Relaxed surfaces of HfTi2Au6 (Immm)

Miller indices refer to the conventional cell with roughly a = 10.3 Å, b = 3.5 Å, c = 8.6 Å. A slab's termination, or an adsorbate's site, needn't be the most stable one. Unless it was free, the lattice is the bulk crystal's, which may come from another functional.

A (310) slab (60 Au, 10 Hf and 20 Ti atoms), relaxed in r2SCAN:
90
Lattice="8.6238 0 0 0 14.7869 0 0 0 24.9169" pbc="T T F"
Au 1.416 4.502 7.417
Au 7.208 4.502 7.417
Au 2.896 11.895 7.417
Au 5.728 11.895 7.417
Hf 4.312 4.541 7.511
Au 2.878 6.996 7.52
Au 5.745 6.996 7.52
Hf 0 11.934 7.511
Au 1.433 14.39 7.52
Au 7.19 14.39 7.52
Au 2.884 2.046 7.58
Au 5.74 2.046 7.58
Au 1.428 9.439 7.58
Au 7.195 9.439 7.58
Ti 0 2.029 7.744
Ti 0 6.916 7.68
Ti 4.312 9.422 7.744
Ti 4.312 14.309 7.68
Ti 0 4.74 9.818
Ti 4.312 12.133 9.818
Ti 4.312 7.258 9.933
Ti 0 14.652 9.933
Hf 4.312 2.264 10.007
Au 2.902 4.773 9.953
Au 5.722 4.773 9.953
Au 1.441 7.212 10.035
Au 7.182 7.212 10.035
Hf 0 9.658 10.007
Au 1.41 12.167 9.953
Au 7.214 12.167 9.953
Au 2.871 14.606 10.035
Au 5.753 14.606 10.035
Au 1.407 2.317 10.116
Au 7.217 2.317 10.116
Au 2.905 9.71 10.116
Au 5.719 9.71 10.116
Au 1.414 4.461 12.367
Ti 4.312 4.503 12.432
Au 7.209 4.461 12.367
Ti 0 11.896 12.432
Au 2.897 11.855 12.367
Au 5.726 11.855 12.367
Ti 0 1.969 12.485
Hf 0 6.933 12.458
Au 2.922 6.933 12.458
Au 5.702 6.933 12.458
Ti 4.312 9.363 12.485
Au 1.39 14.326 12.458
Hf 4.312 14.326 12.458
Au 7.234 14.326 12.458
Au 2.897 2.011 12.55
Au 5.726 2.011 12.55
Au 1.414 9.405 12.55
Au 7.209 9.405 12.55
Au 2.905 4.156 14.801
Au 5.719 4.156 14.801
Au 1.407 11.549 14.801
Au 7.217 11.549 14.801
Hf 0 4.208 14.91
Au 1.441 6.653 14.882
Au 7.182 6.653 14.882
Hf 4.312 11.602 14.91
Au 2.871 14.047 14.882
Au 5.753 14.047 14.882
Au 1.41 1.699 14.964
Au 7.214 1.699 14.964
Ti 4.312 6.608 14.984
Au 2.902 9.092 14.964
Au 5.722 9.092 14.964
Ti 0 14.001 14.984
Ti 4.312 1.733 15.099
Ti 0 9.126 15.099
Ti 4.312 4.443 17.173
Ti 0 6.95 17.237
Ti 0 11.837 17.173
Ti 4.312 14.343 17.237
Au 1.428 4.426 17.337
Au 7.195 4.426 17.337
Au 2.884 11.82 17.337
Au 5.74 11.82 17.337
Hf 0 1.932 17.406
Au 2.878 6.87 17.397
Au 5.745 6.87 17.397
Hf 4.312 9.325 17.406
Au 1.433 14.263 17.397
Au 7.19 14.263 17.397
Au 2.896 1.971 17.5
Au 5.728 1.971 17.5
Au 1.416 9.364 17.5
Au 7.208 9.364 17.5

A (211) slab (48 Au, 8 Hf and 16 Ti atoms), relaxed in r2SCAN:
72
Lattice="9.342 0 0 2.7626 12.1038 0 0 0 25.1846" pbc="T T F"
Au 1.975 4.72 7.538
Au 8.027 10.771 7.538
Au 7.379 0.761 7.684
Au 4.089 6.813 7.684
Ti 9.425 2.721 7.796
Ti 6.135 8.773 7.796
Au 0.73 0.112 8.282
Au 6.783 6.164 8.282
Au 2.675 2.123 8.449
Au 8.727 8.175 8.449
Hf 4.679 4.224 8.501
Hf 10.731 10.275 8.501
Au 7.348 3.607 9.212
Ti 9.347 5.609 9.231
Au 4.058 9.659 9.212
Ti 6.057 11.661 9.231
Au 5.269 1.595 9.298
Au 1.98 7.647 9.298
Ti 8.018 1.089 10.26
Au 2.732 5.11 10.325
Ti 4.728 7.141 10.26
Au 8.785 11.162 10.325
Au 9.965 3.115 10.394
Au 6.675 9.167 10.394
Au 1.297 0.409 11.172
Hf 3.318 2.437 11.21
Au 5.357 4.467 11.195
Au 7.349 6.46 11.172
Hf 9.37 8.489 11.21
Au 11.409 10.519 11.195
Au 9.955 5.819 12.025
Au 6.665 11.871 12.025
Au 5.97 1.803 12.143
Ti 7.943 3.799 12.106
Au 2.68 7.855 12.143
Ti 4.654 9.851 12.106
Au 8.571 1.216 13.041
Au 5.281 7.268 13.041
Ti 3.307 5.272 13.078
Ti 9.359 11.324 13.078
Au 1.295 3.252 13.16
Au 7.348 9.304 13.16
Hf 1.88 0.582 13.974
Au 3.901 2.61 14.013
Au 5.893 4.604 13.989
Hf 7.932 6.634 13.974
Au 9.954 8.662 14.013
Au 2.604 10.656 13.989
Au 10.628 5.956 14.79
Au 7.338 12.008 14.79
Ti 6.522 1.93 14.924
Au 8.518 3.96 14.86
Ti 3.232 7.982 14.924
Au 5.228 10.012 14.86
Au 9.271 1.424 15.886
Au 5.981 7.475 15.886
Ti 1.904 3.461 15.954
Au 3.903 5.464 15.973
Ti 7.956 9.513 15.954
Au 9.955 11.516 15.973
Au 2.523 0.896 16.736
Hf 6.572 4.847 16.683
Au 8.576 6.947 16.736
Hf 3.282 10.899 16.683
Au 4.468 2.907 16.903
Au 10.52 8.958 16.903
Ti 5.115 0.298 17.388
Ti 1.825 6.35 17.388
Au 7.162 2.258 17.5
Au 3.872 8.31 17.5
Au 9.275 4.351 17.646
Au 5.986 10.403 17.646
